Relaxed structures: P4/nmm LaOF(100) on P63/mmc AgAlO2(10-10)

3 cells of LaOF(100) on 2 of AgAlO2(10-10), with [001] along [1-210]; the film is strained by +0.4% and −1.0% in the plane and +0.4% along its normal. The learned potential PET-MAD placed the film on the substrate, for up to three pairs of terminations. DFT then relaxed up to 6 Å on each side of the interface, with the rest of the substrate held and the rest of the film rigid, and the same atoms of each slab alone.

The interface (32 Ag, 32 Al, 27 F, 27 La and 91 O atoms), relaxed in r2SCAN+rVV10:
209
Lattice="5.7384 0 0 0 12.2236 0 0 0 51.2" pbc="T T F"
Ag 0.002 3.053 6.674
Ag 2.872 3.053 6.674
O 2.868 0.948 6.855
O 5.737 0.948 6.855
O 2.867 5.158 6.855
O 5.737 5.158 6.855
Al 1.434 0.211 7.692
Al 4.303 0.211 7.692
Al 1.434 5.895 7.691
Al 4.303 5.895 7.691
O 2.868 7.041 8.393
O 5.737 7.041 8.393
Ag 0.001 9.167 8.395
Ag 2.87 9.167 8.395
O 2.868 11.29 8.395
O 5.737 11.29 8.395
Ag 1.435 3.055 9.271
Ag 4.304 3.055 9.271
O 1.435 0.957 9.38
O 4.304 0.957 9.38
O 1.434 5.152 9.38
O 4.303 5.152 9.38
Al 0 6.134 10.144
Al 2.869 6.134 10.144
Al 0 12.2 10.144
Al 2.869 12.2 10.144
Ag 1.436 9.167 10.931
Ag 4.305 9.167 10.931
O 1.435 7.079 10.96
O 4.304 7.079 10.96
O 1.434 11.254 10.96
O 4.303 11.254 10.96
O 0 0.942 11.801
O 2.869 0.942 11.801
Ag 0.001 3.056 11.777
Ag 2.87 3.056 11.777
O 0 5.169 11.801
O 2.869 5.169 11.801
Al 1.435 0 12.622
Al 4.304 0 12.622
Al 1.435 6.112 12.622
Al 4.304 6.112 12.622
O 0 7.065 13.45
O 2.869 7.065 13.45
Ag 0 9.168 13.45
Ag 2.869 9.168 13.45
O 0 11.27 13.45
O 2.869 11.27 13.45
O 1.435 0.954 14.279
O 4.304 0.954 14.279
Ag 1.435 3.056 14.279
Ag 4.304 3.056 14.279
O 1.435 5.158 14.279
O 4.304 5.158 14.279
Al 0 0 15.107
Al 2.869 0 15.107
Al 0 6.112 15.107
Al 2.869 6.112 15.107
O 1.435 7.065 15.935
O 4.304 7.065 15.935
Ag 1.435 9.168 15.935
Ag 4.304 9.168 15.935
O 1.435 11.27 15.935
O 4.304 11.27 15.935
O 0 0.954 16.764
O 2.869 0.954 16.764
Ag 0 3.056 16.764
Ag 2.869 3.056 16.764
O 0 5.158 16.764
O 2.869 5.158 16.764
Al 1.435 0 17.592
Al 4.304 0 17.592
Al 1.435 6.112 17.592
Al 4.304 6.112 17.592
O 0 7.065 18.42
O 2.869 7.065 18.42
Ag 0 9.168 18.42
Ag 2.869 9.168 18.42
O 0 11.27 18.42
O 2.869 11.27 18.42
O 1.435 0.954 19.248
O 4.304 0.954 19.248
Ag 1.435 3.056 19.248
Ag 4.304 3.056 19.248
O 1.435 5.158 19.248
O 4.304 5.158 19.248
Al 0 0 20.077
Al 2.869 0 20.077
Al 0 6.112 20.077
Al 2.869 6.112 20.077
O 1.436 7.056 20.905
O 4.301 7.055 20.907
Ag 1.434 9.168 20.937
Ag 4.303 9.168 20.933
O 1.436 11.281 20.907
O 4.301 11.281 20.908
O 0.001 0.97 21.741
O 2.866 0.967 21.742
O 0.001 5.145 21.743
O 2.866 5.146 21.743
Ag 2.869 3.057 21.774
Ag 5.737 3.057 21.772
Al 1.438 0.024 22.553
Al 4.296 0.029 22.553
Al 1.438 6.092 22.553
Al 4.296 6.088 22.553
O 5.737 7.062 23.326
O 5.737 11.278 23.327
O 2.865 7.059 23.364
O 2.865 11.284 23.366
Ag 2.877 9.171 23.451
Ag 5.729 9.17 23.46
O 1.434 0.965 24.297
O 4.299 0.965 24.278
Ag 1.432 3.06 24.33
Ag 4.302 3.059 24.331
O 1.433 5.156 24.3
O 4.3 5.153 24.28
Al 2.867 6.278 25.047
Al 5.73 6.261 24.964
Al 2.866 12.067 25.047
Al 5.731 12.084 24.963
O 1.397 7.007 25.883
O 4.329 7.003 25.862
O 1.397 11.338 25.885
O 4.33 11.346 25.864
Ag 1.448 9.173 25.95
Ag 4.265 9.174 26.006
O 4.532 1.087 28.203
O 4.532 5.043 28.203
O 4.563 9.176 28.24
F 1.54 1.085 28.27
F 1.541 5.044 28.27
La 5.68 7.055 28.288
F 1.547 9.176 28.332
La 5.68 11.297 28.288
La 5.697 3.064 28.36
La 3.173 1.033 30.167
O 4.437 3.065 30.245
La 3.173 5.096 30.167
F 1.537 7.114 30.239
O 4.413 7.119 30.221
La 3.192 9.177 30.182
F 1.537 11.239 30.239
O 4.413 11.233 30.221
F 1.546 3.065 30.281
F 1.54 1.027 32.268
O 4.407 1.029 32.27
La 5.655 3.065 32.307
F 1.54 5.103 32.268
O 4.408 5.101 32.27
La 5.652 7.133 32.283
F 1.547 9.177 32.254
O 4.416 9.177 32.264
La 5.652 11.22 32.283
La 3.158 1.023 34.305
F 1.527 3.067 34.306
O 4.396 3.068 34.306
La 3.158 5.097 34.305
F 1.527 7.142 34.306
O 4.396 7.143 34.306
La 3.158 9.172 34.305
F 1.527 11.216 34.306
O 4.396 11.218 34.306
F 1.524 1.033 36.343
O 4.392 1.035 36.343
La 5.633 3.081 36.343
F 1.524 5.108 36.343
O 4.392 5.11 36.343
La 5.633 7.155 36.343
F 1.524 9.182 36.343
O 4.392 9.184 36.343
La 5.633 11.23 36.343
La 3.158 1.023 38.379
F 1.527 3.067 38.38
O 4.396 3.068 38.38
La 3.158 5.097 38.379
F 1.527 7.142 38.38
O 4.396 7.143 38.38
La 3.158 9.172 38.379
F 1.527 11.216 38.38
O 4.396 11.218 38.38
F 1.534 1.027 40.419
O 4.394 1.027 40.423
La 5.638 3.066 40.387
F 1.534 5.101 40.419
O 4.394 5.102 40.423
La 5.638 7.141 40.387
F 1.534 9.176 40.419
O 4.394 9.176 40.423
La 5.638 11.215 40.387
La 3.184 1.027 42.54
F 1.543 3.064 42.454
O 4.449 3.063 42.479
La 3.184 5.101 42.54
F 1.543 7.138 42.454
O 4.449 7.138 42.479
La 3.184 9.176 42.54
F 1.543 11.213 42.454
O 4.449 11.212 42.479
F 1.526 1.028 44.397
La 5.681 3.068 44.391
F 1.526 5.103 44.397
La 5.681 7.143 44.391
F 1.526 9.177 44.397
La 5.681 11.217 44.391
O 4.518 1.027 44.476
O 4.518 5.101 44.476
O 4.518 9.176 44.476

The strained slab of P4/nmm LaOF(100) alone (27 F, 27 La and 27 O atoms), relaxed in r2SCAN+rVV10:
81
Lattice="5.7384 0 0 0 12.2236 0 0 0 30.24" pbc="T T F"
O 4.542 1.034 7.016
O 4.543 5.109 7.016
O 4.543 9.184 7.016
F 1.522 1.034 7.064
La 5.674 3.071 7.123
F 1.521 5.109 7.064
La 5.674 7.146 7.123
F 1.521 9.184 7.064
La 5.674 11.221 7.123
La 3.171 1.034 8.931
La 3.171 5.109 8.931
La 3.171 9.183 8.931
F 1.533 3.072 9.026
O 4.425 3.072 9.004
F 1.533 7.146 9.026
O 4.425 7.146 9.004
F 1.533 11.221 9.026
O 4.425 11.221 9.004
F 1.53 1.034 11.044
O 4.399 1.034 11.045
F 1.53 5.109 11.044
O 4.399 5.109 11.045
F 1.53 9.183 11.044
O 4.399 9.183 11.045
La 5.644 3.071 11.076
La 5.644 7.146 11.076
La 5.644 11.22 11.076
La 3.149 1.029 13.082
F 1.519 3.073 13.084
O 4.388 3.075 13.083
La 3.149 5.104 13.082
F 1.519 7.148 13.084
O 4.388 7.149 13.083
La 3.149 9.178 13.082
F 1.519 11.223 13.084
O 4.388 11.224 13.083
F 1.516 1.04 15.12
O 4.383 1.041 15.12
La 5.625 3.087 15.12
F 1.516 5.114 15.12
O 4.383 5.116 15.12
La 5.625 7.162 15.12
F 1.516 9.189 15.12
O 4.383 9.191 15.12
La 5.625 11.236 15.12
La 3.149 1.029 17.156
F 1.519 3.073 17.158
O 4.388 3.075 17.157
La 3.149 5.104 17.156
F 1.519 7.148 17.158
O 4.388 7.149 17.157
La 3.149 9.178 17.156
F 1.519 11.223 17.158
O 4.388 11.224 17.157
F 1.525 1.033 19.196
O 4.385 1.034 19.201
La 5.63 3.073 19.164
F 1.525 5.108 19.196
O 4.385 5.108 19.201
La 5.63 7.147 19.164
F 1.525 9.182 19.196
O 4.385 9.183 19.201
La 5.63 11.222 19.164
F 1.535 3.07 21.231
F 1.535 7.144 21.231
F 1.535 11.219 21.231
La 3.175 1.033 21.317
O 4.441 3.07 21.256
La 3.175 5.107 21.317
O 4.441 7.144 21.256
La 3.175 9.182 21.317
O 4.441 11.219 21.256
F 1.518 1.035 23.174
La 5.673 3.075 23.169
F 1.518 5.109 23.174
La 5.673 7.149 23.169
F 1.518 9.184 23.174
La 5.673 11.224 23.169
O 4.51 1.033 23.254
O 4.51 5.107 23.254
O 4.51 9.182 23.254
